Relaxed structures from a DFT study of these cases:
- a Si vacancy with added 2 H near the interface of HfO2/SiO2 on Si0.75Ge0.25(001) strained to Si
- a Si vacancy near the interface of HfO2/SiO2 on Si0.75Ge0.25(001) strained to Si

They can include metastable forms and reference structures, such as a clean host or a free molecule. Learned potentials proposed many of the starting structures, and made any amorphous part.

A periodic cell (Ge22H6Hf33O130Si99, charge -3), relaxed in r2SCAN:
290
Lattice="10.8885 0 0 0 10.8885 0 1.0626 -0.3853 38.1647" pbc="T T T"
O 2.841 2.768 0.055
O 8.311 8.135 0.106
Si 4.046 3.866 0.221
Si 9.475 9.272 0.203
Si 1.596 1.75 0.33
Si 1.999 7.061 0.297
Si 4.07 9.39 0.288
Si 7.203 6.985 0.407
Si 7.504 1.802 0.49
Si 9.143 3.571 0.488
Ge 2.826 0.058 1.546
Si 0.243 8.14 1.499
Si 8.513 0.05 1.639
Si 5.675 2.774 1.596
Si 3.067 5.507 1.639
Ge 5.59 8.185 1.638
Ge 8.302 5.391 1.734
Ge 0.069 2.755 1.767
Si 4.301 1.381 2.934
Ge 1.561 4.209 3.005
Si 9.808 6.792 2.965
Si 1.517 9.521 2.974
Ge 7.023 9.614 2.983
Si 6.91 4.085 3.129
Si 4.333 6.805 3.114
Si 9.767 1.291 3.179
Si 5.616 0.052 4.377
Ge 2.941 2.734 4.361
Si 8.337 2.708 4.427
Si 0.199 5.508 4.439
Si 2.909 8.2 4.373
Ge 8.406 8.157 4.362
Si 5.648 5.465 4.513
Si 0.258 10.842 4.477
Si 1.596 1.368 5.803
Si 6.976 1.369 5.774
Si 4.256 4.108 5.798
Si 9.723 4.095 5.776
Si 7.034 6.819 5.826
Si 1.56 6.858 5.763
Si 9.737 9.525 5.791
Si 4.282 9.559 5.763
Si 11.084 2.722 7.141
Si 5.659 8.209 7.146
Si 2.971 0.047 7.179
Ge 8.359 0.003 7.167
Ge 5.607 2.722 7.165
Ge 2.898 5.487 7.173
Si 8.398 5.461 7.183
Ge 11.067 8.152 7.189
Si 9.745 1.388 8.546
Si 1.508 4.099 8.534
Si 4.313 6.857 8.53
Si 4.31 1.354 8.613
Ge 7.019 4.093 8.573
Si 9.71 6.796 8.611
Si 6.985 9.535 8.578
Ge 1.571 9.573 8.564
Si 11.039 0.008 9.938
Si 2.909 2.784 9.869
Si 5.632 5.503 9.902
Si 5.753 0.065 9.985
Ge 8.29 2.597 10.009
Si 11.067 5.433 9.964
Ge 2.966 8.19 9.986
Si 8.353 8.189 9.959
Si 1.572 1.385 11.173
Si 4.198 4.226 11.239
Si 9.662 4.07 11.272
Si 1.514 6.831 11.336
Si 6.967 6.83 11.301
Si 4.376 9.605 11.301
Si 9.668 9.566 11.387
Si 6.8 1.477 11.554
H 5.01 3.33 12.096
Ge 3.031 0.173 12.592
Ge 11.05 2.66 12.558
Ge 8.309 5.441 12.693
Si 2.931 5.556 12.692
Si 11.068 8.199 12.714
Si 8.26 0.027 12.754
Ge 5.674 8.206 12.76
H 6.11 3.128 13.761
Ge 1.623 4.014 13.896
Si 1.662 9.605 13.872
Si 9.746 1.294 14.057
Si 4.479 1.403 14.063
Si 9.733 6.804 14.085
Si 4.228 6.889 14.178
Si 7.064 4.158 14.3
Ge 7.026 9.558 14.361
Si 2.719 2.387 15.219
Si 10.981 5.185 15.228
Si 0.544 0.172 15.301
Si 8.787 2.974 15.367
Si 3.256 8.741 15.351
Si 4.997 10.421 15.403
Si 5.855 5.799 15.485
Si 8.25 7.858 15.618
O 1.512 1.404 15.777
O 9.935 4.057 15.879
O 7.003 6.863 15.965
H 0.846 5.851 16.318
O 3.089 3.256 16.571
O 8.245 2.17 16.701
O 11.19 10.233 16.721
H 5.274 -0.15 16.841
O 2.465 8.615 16.836
O 5.101 5.439 16.899
O 8.932 8.073 17.12
Si 1.28 9.347 17.678
O 6.503 3.563 18.03
Si 2.615 3.34 18.1
Si 7.877 2.713 18.169
O 10.06 5.894 18.167
O 1.092 3.945 18.255
Si 5.317 4.64 18.267
Si 9.803 7.485 18.351
O 11.228 8.244 18.415
O 9.235 3.46 18.705
O 2.708 1.873 18.757
O 3.842 4.18 18.796
Si 10.527 4.471 18.805
O 1.968 10.238 18.856
O 7.431 1.519 19.148
O 5.941 5.549 19.464
Si 2.088 0.731 19.69
O 9.006 7.701 19.789
O 0.59 1.266 20.065
O 6.68 10.051 20.127
Si 7.546 0.525 20.398
O 10.743 4.728 20.386
O 9.147 0.235 20.551
Si 6.378 5.158 20.97
O 2.94 0.552 21.052
Si 10.392 1.011 21.201
O 7.824 4.508 21.253
Si 9.196 7.957 21.378
Hf 5.997 8.774 21.447
O 5.28 4.123 21.607
O 6.371 6.628 21.68
O 10.362 8.922 21.745
O 7.123 1.164 21.812
O 3.251 5.724 21.844
O 10.023 2.392 22.049
Hf 9.72 4.44 21.974
O 4.142 8.201 22.025
O 9.324 6.553 22.246
O 7.852 8.535 22.199
O 2.84 3.119 22.335
O 1.545 7.668 22.31
Si 3.888 4.331 22.366
O 11.014 0.25 22.495
Si 3.011 7.161 22.529
O 5.429 10.224 22.72
Hf 3.156 1.017 22.969
O 11.278 4.785 23.306
Hf 0.689 9.213 23.277
O 2.578 9.929 23.438
Hf 7.57 6.609 23.488
Hf 6.605 0.811 23.694
O 4.948 1.934 23.695
O 1.564 1.786 23.892
O 3.843 4.553 24.03
O 6.45 4.986 23.986
Hf 10.42 1.516 24.109
O 8.842 4.847 24.116
O 8.404 1.975 24.165
O 3.34 7.18 24.202
O 5.872 7.59 24.199
Hf 1.836 3.792 24.335
Hf 4.433 9.18 24.28
O 11.448 7.812 24.813
Hf 10.418 6.013 24.88
O 8.717 7.442 24.936
O 10.629 10.581 24.895
Hf 5.026 5.913 25.149
O 6.201 10.116 25.056
O 3.711 0.323 25.184
Hf 7.477 3.582 25.167
O 10.977 3.053 25.416
O 1.366 5.467 25.616
O 6.563 1.658 25.698
Hf 4.499 2.198 25.811
O 2.673 3.012 26.088
O 5.573 4.014 26.122
Hf 2.133 7.304 26.171
O 3.697 8.742 26.181
O 6.684 6.274 26.478
O 3.74 6.013 26.674
O 8.572 9.773 26.683
O 9.788 5.991 26.761
Hf 6.729 -0.254 26.924
Hf 8.281 7.602 26.928
Hf 10.49 10.401 26.942
O 1.442 0.763 27.024
O 1.261 9.108 27.024
Hf 3.028 10.467 27.036
O 7.985 3.752 27.057
O 9.915 1.441 27.193
Hf 0.923 2.699 27.308
O 4.713 0.911 27.496
O 6.525 8.764 27.724
Hf 6.492 4.915 28.037
O 1.912 6.888 28.229
O 9.962 7.951 28.164
O 7.266 1.123 28.352
O 10.371 3.905 28.36
Hf 8.854 2.485 28.516
O 2.208 3.792 28.491
O 4.861 3.739 28.675
Hf 3.376 5.459 28.654
O 8.014 6.162 28.701
Hf 9.945 5.851 28.88
O 5.209 6.403 29.004
O 2.743 9.71 29.022
O 10.599 10.328 29.037
Hf 0.82 8.507 29.125
Hf 5.568 1.886 29.294
O 0.907 1.861 29.518
O 7.274 3.463 29.542
Hf 5.761 8.322 29.532
O 5.393 10.469 29.783
O 3.713 1.497 30.034
Hf 2.346 2.963 30.35
O 11.037 6.938 30.271
O 9.255 1.876 30.425
O 2.875 5.122 30.547
O 7.371 8.195 30.531
Hf 10.88 0.486 30.733
Hf 3.595 10.354 30.654
O 9.515 4.65 30.896
O 4.394 8.467 31.048
O 0.901 9.354 31.046
O 5.832 2.505 31.377
Hf 7.899 3.232 31.523
O 1.939 0.845 31.752
O 1.038 3.674 31.81
Si 10.555 4.486 32.109
Si 7.694 8.401 32.095
O 3.486 3.374 32.225
O 7.062 4.927 32.219
Hf 11.145 7.858 32.285
O 9.862 0.094 32.434
O 2.371 7.205 32.416
O 9.153 7.843 32.373
O 7.441 9.95 32.465
Hf 2.487 5.173 32.606
Si 4.823 2.596 32.654
O 7.783 1.705 32.779
O 11.214 5.8 32.772
O 6.485 7.588 32.917
O 3.205 9.83 32.856
O 4.254 1.113 33.033
Si 8.388 0.247 33.07
Si 2.742 0.469 33.136
O 4.713 5.936 33.089
Hf 4.037 7.942 33.102
O 9.746 3.573 33.217
Si 6.362 5.931 33.237
O 5.429 3.313 33.992
O 11.183 8.713 34.082
O 1.916 0.774 34.454
O 2.429 5.184 34.572
O 7.175 5.826 34.65
O 8.244 0.059 34.694
Si 9.967 3.425 34.874
O 3.404 7.598 34.966
O 11.496 2.874 35.205
O 8.774 2.496 35.411
O 9.625 4.904 35.416
O 9.247 7.458 35.386
O 3.474 2.538 35.466
Si 5.101 2.795 35.522
Si 10.746 8.129 35.514
Si 1.946 1.952 35.58
Si 8.475 6.051 35.613
Si 2.43 6.435 35.594
Si 7.791 1.23 35.712
O 6.179 1.559 35.656
O 11.807 6.961 35.866
O 5.435 3.79 36.77
O 10.808 9.201 36.761
O 1.854 1.259 37.038
O 2.837 5.862 37.061
O 7.858 5.979 37.11
O 8.118 0.758 37.208
H 5.784 9.575 37.241
H 10.704 3.616 37.331
O 4.024 7.905 37.962

A periodic cell (Ge22H6Hf33O130Si99, charge -2, net moment 1 μB), relaxed in r2SCAN:
290
Lattice="10.8885 0 0 0 10.8885 0 1.0626 -0.3853 38.1647" pbc="T T T"
O 2.842 2.767 0.052
O 8.313 8.134 0.104
Si 4.046 3.867 0.217
Si 9.475 9.273 0.198
Si 1.598 1.749 0.326
Si 2 7.061 0.294
Si 4.074 9.388 0.281
Si 7.207 6.982 0.402
Si 7.503 1.803 0.485
Si 9.146 3.57 0.484
Ge 2.832 0.058 1.539
Si 0.245 8.141 1.494
Si 8.513 0.051 1.632
Si 5.676 2.779 1.593
Si 3.068 5.507 1.636
Ge 5.592 8.181 1.632
Ge 8.308 5.391 1.73
Ge 0.072 2.756 1.763
Si 4.302 1.383 2.93
Ge 1.562 4.211 3.001
Si 9.814 6.792 2.96
Si 1.522 9.521 2.967
Ge 7.024 9.614 2.973
Si 6.913 4.089 3.123
Si 4.335 6.804 3.11
Si 9.768 1.292 3.171
Si 5.617 0.05 4.369
Ge 2.945 2.738 4.357
Si 8.342 2.712 4.419
Si 0.204 5.511 4.437
Si 2.911 8.199 4.37
Ge 8.409 8.159 4.35
Si 5.651 5.465 4.509
Si 0.26 10.842 4.467
Si 1.597 1.367 5.792
Si 6.982 1.367 5.759
Si 4.263 4.107 5.796
Si 9.725 4.097 5.77
Si 7.041 6.824 5.814
Si 1.571 6.852 5.765
Si 9.749 9.517 5.779
Si 4.285 9.56 5.758
Ge 8.367 0 7.145
Si 0.218 2.739 7.131
Si 5.651 8.191 7.138
Si 2.966 0.045 7.168
Ge 5.619 2.716 7.155
Ge 2.909 5.484 7.18
Si 8.405 5.472 7.173
Ge 11.076 8.148 7.185
Si 9.78 1.368 8.51
Si 1.536 4.09 8.547
Si 4.331 6.833 8.549
Si 7.007 9.507 8.542
Si 4.285 1.375 8.593
Ge 6.996 4.129 8.553
Si 9.723 6.794 8.61
Ge 1.58 9.566 8.561
Si 5.683 -0.012 9.899
Si 11.058 0.009 9.938
Ge 8.397 2.692 9.909
Si 2.958 2.818 9.913
Si 5.591 5.447 9.96
Si 11.1 5.444 9.961
Ge 2.972 8.175 9.984
Si 8.352 8.174 9.957
Si 1.596 1.391 11.16
Si 7.055 1.283 11.288
Si 9.708 4.097 11.292
Si 6.964 6.81 11.29
Si 4.365 9.583 11.323
Si 4.335 4.069 11.369
Si 1.555 6.81 11.354
Si 9.687 9.548 11.37
H 6.153 2.234 11.977
Ge 3.033 0.179 12.598
Ge 11.081 2.659 12.558
Si 2.995 5.497 12.67
Ge 8.323 5.454 12.695
Si 11.088 8.189 12.716
Si 8.312 -0.014 12.816
Ge 5.681 8.184 12.762
H 6.136 3.152 13.719
Ge 1.626 4.036 13.903
Si 1.665 9.609 13.873
Si 9.771 1.321 14.067
Si 4.444 1.43 14.079
Si 9.738 6.818 14.09
Si 4.223 6.876 14.176
Si 7.074 4.169 14.295
Ge 6.996 9.547 14.375
Si 2.693 2.403 15.232
Si 10.984 5.202 15.236
Si 0.548 0.171 15.309
Si 8.791 2.991 15.375
Si 3.253 8.733 15.351
Si 4.977 10.435 15.41
Si 5.855 5.8 15.483
Si 8.25 7.861 15.625
O 1.501 1.408 15.798
O 9.94 4.072 15.885
O 7.011 6.855 15.964
H 0.852 5.866 16.324
O 3.083 3.264 16.58
O 8.248 2.18 16.701
O 11.185 10.222 16.718
H 5.27 -0.155 16.848
O 2.459 8.604 16.834
O 5.108 5.432 16.897
O 8.929 8.081 17.125
Si 1.278 9.341 17.677
O 6.5 3.556 18.042
Si 2.612 3.35 18.11
Si 7.878 2.715 18.173
O 10.051 5.899 18.169
O 1.089 3.954 18.26
Si 5.318 4.64 18.271
Si 9.799 7.49 18.357
O 11.225 8.246 18.422
O 9.233 3.465 18.711
O 2.704 1.883 18.768
O 3.842 4.189 18.802
Si 10.524 4.479 18.808
O 1.972 10.241 18.843
O 7.443 1.509 19.141
O 5.947 5.553 19.464
Si 2.079 0.731 19.683
O 9.001 7.708 19.795
O 0.577 1.256 20.055
O 6.673 10.055 20.134
Si 7.538 0.53 20.403
O 10.743 4.738 20.388
O 9.135 0.235 20.583
O 2.927 0.547 21.049
Si 6.379 5.161 20.97
Si 10.392 1.012 21.205
O 7.824 4.514 21.26
Si 9.193 7.963 21.382
Hf 5.997 8.774 21.449
O 5.28 4.127 21.606
O 6.368 6.632 21.681
O 7.095 1.182 21.807
O 3.249 5.729 21.838
O 10.357 8.93 21.753
Hf 9.722 4.444 21.975
O 4.144 8.206 22.046
O 10.028 2.395 22.053
O 7.847 8.539 22.206
O 2.84 3.119 22.333
O 9.324 6.558 22.251
O 1.544 7.671 22.311
Si 3.885 4.335 22.36
O 11.031 0.257 22.495
Si 3.008 7.161 22.532
O 5.416 10.233 22.724
Hf 3.147 1.016 22.957
O 11.282 4.789 23.309
Hf 0.688 9.214 23.28
O 2.578 9.93 23.444
Hf 7.571 6.607 23.488
Hf 6.591 0.818 23.687
O 4.929 1.935 23.712
O 1.573 1.79 23.898
O 3.839 4.561 24.023
O 6.454 4.982 23.987
Hf 10.424 1.519 24.108
O 8.846 4.846 24.119
O 8.403 1.967 24.163
O 3.336 7.179 24.207
O 5.872 7.587 24.206
Hf 1.837 3.799 24.336
Hf 4.434 9.172 24.275
O 11.45 7.811 24.816
Hf 10.419 6.014 24.884
O 8.715 7.438 24.942
O 10.625 10.582 24.892
Hf 5.028 5.906 25.148
O 6.201 10.121 25.054
O 3.706 0.322 25.193
Hf 7.486 3.582 25.168
O 10.981 3.053 25.417
O 1.366 5.465 25.624
O 6.57 1.652 25.7
Hf 4.513 2.186 25.834
O 2.686 3.003 26.081
O 5.577 4.002 26.114
Hf 2.14 7.303 26.167
O 3.702 8.75 26.182
O 6.684 6.266 26.484
O 3.744 6.009 26.672
O 8.579 9.764 26.68
O 9.781 5.986 26.763
Hf 6.772 -0.253 26.915
Hf 8.281 7.584 26.932
Hf 10.5 10.401 26.941
O 1.438 0.76 27.013
O 1.263 9.105 27.023
Hf 3.017 10.467 27.041
O 7.986 3.746 27.06
O 9.911 1.437 27.192
Hf 0.924 2.699 27.309
O 4.702 0.876 27.5
O 6.493 8.79 27.717
Hf 6.493 4.903 28.043
O 1.923 6.888 28.228
O 9.96 7.942 28.169
O 7.259 1.12 28.351
O 10.373 3.902 28.358
Hf 8.86 2.483 28.523
O 2.213 3.788 28.485
O 4.87 3.699 28.653
Hf 3.371 5.457 28.652
O 8.012 6.158 28.703
Hf 9.943 5.846 28.891
O 5.21 6.388 29.006
O 2.752 9.704 29.017
O 10.603 10.323 29.033
Hf 0.821 8.501 29.126
Hf 5.574 1.873 29.325
O 0.909 1.856 29.509
O 7.279 3.457 29.549
Hf 5.755 8.317 29.538
O 5.394 10.469 29.807
O 3.71 1.492 30.036
O 11.045 6.93 30.268
O 9.261 1.87 30.426
Hf 2.345 2.959 30.35
O 2.882 5.111 30.542
O 7.37 8.192 30.522
Hf 10.883 0.479 30.734
Hf 3.59 10.348 30.662
O 9.519 4.65 30.89
O 4.388 8.457 31.043
O 0.908 9.349 31.041
O 5.834 2.492 31.381
Hf 7.907 3.228 31.534
O 1.936 0.841 31.752
O 1.039 3.67 31.807
Si 10.558 4.486 32.106
Si 7.696 8.393 32.09
O 3.488 3.367 32.221
O 7.059 4.918 32.217
Hf 11.149 7.855 32.288
O 9.864 0.083 32.429
O 2.374 7.199 32.414
O 9.156 7.833 32.36
O 7.445 9.941 32.462
Hf 2.492 5.168 32.609
Si 4.821 2.588 32.658
O 7.787 1.695 32.777
O 11.216 5.797 32.771
O 6.485 7.579 32.907
O 3.201 9.824 32.853
O 4.251 1.104 33.032
Si 8.39 0.236 33.07
Si 2.738 0.462 33.138
O 4.711 5.93 33.089
Hf 4.038 7.937 33.106
O 9.74 3.57 33.208
Si 6.36 5.924 33.236
O 5.43 3.307 33.991
O 11.182 8.711 34.079
O 1.913 0.768 34.455
O 2.427 5.178 34.572
O 7.174 5.823 34.647
O 8.245 0.052 34.693
Si 9.964 3.421 34.869
O 3.402 7.592 34.964
O 11.493 2.87 35.197
O 8.77 2.493 35.403
O 9.624 4.901 35.407
O 9.245 7.456 35.381
O 3.473 2.534 35.462
Si 5.1 2.789 35.522
Si 10.744 8.127 35.512
Si 1.943 1.949 35.578
Si 8.475 6.048 35.609
Si 2.426 6.43 35.594
Si 7.789 1.225 35.708
O 6.177 1.553 35.654
O 11.805 6.958 35.864
O 5.435 3.787 36.766
O 10.807 9.2 36.758
O 1.851 1.259 37.037
O 2.835 5.859 37.061
O 7.861 5.974 37.107
O 8.118 0.757 37.205
H 5.788 9.572 37.234
H 10.701 3.613 37.325
O 4.025 7.904 37.957

A periodic cell (Ge22H6Hf33O130Si99, charge -2, net moment 1 μB), relaxed in r2SCAN:
290
Lattice="10.8885 0 0 0 10.8885 0 1.0626 -0.3853 38.1647" pbc="T T T"
O 2.841 2.761 0.044
O 8.313 8.13 0.098
Si 4.044 3.86 0.218
Si 9.475 9.27 0.2
Si 1.595 1.746 0.326
Si 2 7.058 0.296
Si 4.072 9.385 0.281
Si 7.206 6.981 0.403
Si 7.503 1.802 0.487
Si 9.143 3.568 0.482
Ge 2.829 0.054 1.539
Si 0.244 8.138 1.496
Si 8.512 0.049 1.632
Si 5.675 2.773 1.593
Si 3.069 5.502 1.634
Ge 5.59 8.179 1.632
Ge 8.306 5.389 1.729
Ge 0.07 2.754 1.761
Si 4.301 1.377 2.929
Ge 1.563 4.206 3
Si 9.813 6.788 2.961
Si 1.521 9.518 2.969
Ge 7.024 9.611 2.974
Si 6.915 4.081 3.12
Si 4.337 6.798 3.109
Si 9.768 1.288 3.169
Si 5.617 0.046 4.37
Ge 2.942 2.732 4.357
Si 8.341 2.706 4.416
Si 0.205 5.505 4.436
Si 2.913 8.193 4.368
Ge 8.408 8.157 4.351
Si 5.653 5.46 4.506
Si 0.261 10.84 4.467
Si 1.592 1.366 5.798
Si 6.98 1.366 5.761
Si 4.264 4.101 5.791
Si 9.726 4.091 5.768
Si 1.57 6.849 5.763
Si 7.04 6.821 5.811
Si 9.745 9.52 5.781
Si 4.285 9.551 5.756
Si 0.206 2.731 7.141
Si 5.655 8.19 7.138
Si 2.97 0.043 7.164
Ge 8.364 0.001 7.152
Ge 5.618 2.715 7.159
Ge 2.909 5.477 7.173
Si 8.406 5.468 7.166
Ge 11.073 8.146 7.182
Si 9.749 1.382 8.535
Si 1.54 4.081 8.542
Si 4.337 6.821 8.539
Si 6.995 9.52 8.55
Si 4.292 1.357 8.593
Ge 7.01 4.125 8.551
Si 9.721 6.792 8.605
Ge 1.576 9.569 8.554
Si 5.735 0.046 9.934
Si 11.048 0.011 9.932
Si 2.98 2.822 9.902
Si 11.098 5.433 9.949
Si 8.35 8.181 9.947
Ge 8.321 2.657 9.966
Si 5.593 5.433 9.951
Ge 2.974 8.167 9.961
Si 1.594 1.403 11.141
Si 9.698 4.085 11.272
Si 1.567 6.793 11.336
Si 6.971 6.805 11.277
Si 4.404 9.563 11.274
Si 6.828 1.484 11.43
Si 4.442 3.97 11.374
Si 9.666 9.566 11.369
Ge 2.995 0.09 12.524
Ge 11.067 2.647 12.551
Si 3.048 5.455 12.602
Si 8.246 0.057 12.737
Ge 8.366 5.489 12.685
Si 11.088 8.187 12.69
Ge 5.68 8.17 12.751
H 6.256 3.33 13.503
H 5.369 1.885 13.639
Ge 1.616 4.065 13.849
Si 1.658 9.582 13.88
Si 9.743 1.3 14.046
Si 4.221 6.836 14.148
Si 9.761 6.837 14.1
Si 4.24 1.158 14.255
Si 7.127 4.221 14.295
Ge 7.034 9.544 14.328
Si 10.997 5.208 15.232
Si 0.529 0.165 15.291
Si 2.619 2.483 15.251
Si 8.81 2.983 15.366
Si 3.224 8.652 15.356
Si 5.862 5.816 15.482
Si 5.022 10.239 15.509
Si 8.259 7.875 15.624
O 1.486 1.412 15.768
O 9.962 4.064 15.874
O 7.004 6.887 15.966
H 0.878 5.842 16.327
O 3.039 3.312 16.593
O 8.255 2.191 16.699
O 11.192 10.226 16.71
O 2.423 8.551 16.834
O 5.114 5.44 16.896
H 5.269 10.585 16.941
O 8.923 8.103 17.129
Si 1.271 9.338 17.678
O 6.495 3.558 18.035
Si 2.601 3.376 18.138
Si 7.879 2.724 18.171
O 10.046 5.919 18.163
O 1.082 3.976 18.291
Si 5.325 4.651 18.272
Si 9.785 7.507 18.365
O 11.205 8.273 18.446
O 9.227 3.484 18.71
O 2.699 1.897 18.765
O 3.847 4.203 18.807
Si 10.511 4.504 18.82
O 1.995 10.25 18.817
O 7.446 1.515 19.136
O 5.957 5.56 19.463
Si 2.083 0.732 19.677
O 8.982 7.713 19.8
O 0.576 1.241 20.044
O 6.669 10.061 20.13
Si 7.537 0.535 20.401
O 10.724 4.77 20.397
O 9.132 0.237 20.579
O 2.93 0.549 21.041
Si 6.379 5.168 20.973
Si 10.392 1.011 21.201
O 7.821 4.513 21.263
Si 9.185 7.968 21.388
Hf 5.994 8.782 21.45
O 5.276 4.135 21.602
O 6.37 6.639 21.682
O 7.092 1.187 21.802
O 3.244 5.732 21.834
O 10.354 8.932 21.75
O 10.033 2.399 22.042
Hf 9.713 4.447 21.987
O 4.142 8.207 22.037
O 7.843 8.55 22.213
O 2.84 3.121 22.327
O 9.315 6.564 22.255
O 1.542 7.676 22.306
Si 3.882 4.339 22.358
O 11.029 0.259 22.492
Si 3.006 7.165 22.529
O 5.41 10.24 22.722
Hf 3.148 1.019 22.955
O 11.28 4.792 23.311
Hf 0.686 9.216 23.278
O 2.576 9.933 23.438
Hf 7.567 6.616 23.495
Hf 6.591 0.822 23.686
O 4.929 1.94 23.71
O 1.572 1.792 23.892
O 3.836 4.566 24.02
O 6.453 4.988 23.984
Hf 10.424 1.52 24.106
O 8.844 4.85 24.119
O 8.404 1.973 24.156
O 3.335 7.185 24.203
O 5.867 7.593 24.207
Hf 1.836 3.8 24.338
Hf 4.43 9.179 24.277
O 11.45 7.813 24.814
Hf 10.418 6.017 24.887
O 8.716 7.443 24.945
O 10.623 10.584 24.89
Hf 5.025 5.908 25.147
O 6.2 10.125 25.052
O 3.704 0.323 25.188
Hf 7.483 3.585 25.167
O 10.98 3.053 25.416
O 1.365 5.467 25.625
O 6.571 1.656 25.696
Hf 4.512 2.187 25.832
O 2.685 3.004 26.08
O 5.574 4.004 26.109
Hf 2.139 7.305 26.168
O 3.7 8.754 26.182
O 6.683 6.267 26.481
O 3.743 6.012 26.67
O 8.578 9.766 26.68
O 9.78 5.988 26.764
Hf 6.77 -0.251 26.915
Hf 8.279 7.587 26.935
Hf 10.498 10.403 26.942
O 1.436 0.761 27.009
O 1.261 9.106 27.021
Hf 3.015 10.469 27.042
O 7.984 3.748 27.058
O 9.909 1.438 27.191
Hf 0.923 2.7 27.311
O 4.702 0.873 27.496
O 6.489 8.793 27.715
Hf 6.491 4.905 28.042
O 1.924 6.892 28.227
O 9.957 7.943 28.17
O 7.258 1.122 28.348
O 10.372 3.904 28.356
Hf 8.858 2.485 28.524
O 2.212 3.79 28.483
O 4.871 3.697 28.647
Hf 3.37 5.458 28.653
O 8.009 6.161 28.701
Hf 9.94 5.846 28.894
O 5.21 6.388 29.003
O 2.751 9.709 29.015
O 10.603 10.324 29.031
Hf 0.82 8.502 29.126
Hf 5.574 1.875 29.326
O 0.908 1.857 29.505
O 7.279 3.46 29.548
Hf 5.753 8.318 29.539
O 5.395 10.471 29.807
O 3.709 1.494 30.031
Hf 2.343 2.96 30.35
O 11.047 6.929 30.265
O 9.261 1.872 30.423
O 2.883 5.11 30.541
O 7.369 8.192 30.52
Hf 10.883 0.48 30.734
Hf 3.59 10.35 30.662
O 9.519 4.653 30.887
O 4.385 8.458 31.039
O 0.904 9.349 31.04
O 5.832 2.493 31.378
Hf 7.907 3.229 31.536
O 1.935 0.842 31.748
O 1.037 3.671 31.804
Si 10.556 4.487 32.105
Si 7.695 8.392 32.088
O 3.486 3.366 32.219
O 7.056 4.919 32.215
Hf 11.149 7.856 32.291
O 9.863 0.084 32.426
O 2.373 7.198 32.412
O 9.155 7.831 32.355
O 7.445 9.94 32.459
Hf 2.492 5.168 32.611
Si 4.819 2.587 32.657
O 7.784 1.692 32.771
O 11.216 5.797 32.77
O 3.197 9.823 32.849
O 6.484 7.579 32.904
O 4.249 1.101 33.023
Si 8.389 0.236 33.069
Si 2.736 0.462 33.136
O 4.709 5.93 33.086
Hf 4.036 7.937 33.108
O 9.736 3.571 33.204
Si 6.359 5.924 33.235
O 5.429 3.305 33.99
O 11.179 8.712 34.079
O 1.91 0.767 34.451
O 2.428 5.178 34.571
O 7.172 5.823 34.645
O 8.243 0.051 34.69
Si 9.961 3.419 34.868
O 3.399 7.591 34.962
O 11.491 2.869 35.19
O 8.767 2.491 35.397
O 9.622 4.901 35.402
O 9.243 7.455 35.376
O 3.471 2.531 35.455
Si 5.098 2.786 35.522
Si 10.741 8.126 35.513
O 6.175 1.549 35.649
Si 1.941 1.948 35.577
Si 8.473 6.047 35.61
Si 2.424 6.429 35.596
Si 7.788 1.223 35.709
O 11.801 6.955 35.856
O 5.434 3.783 36.765
O 10.808 9.198 36.757
O 1.849 1.257 37.034
O 2.831 5.858 37.06
O 7.86 5.973 37.106
O 8.118 0.756 37.204
H 5.785 9.569 37.233
H 10.7 3.608 37.322
O 4.025 7.899 37.955
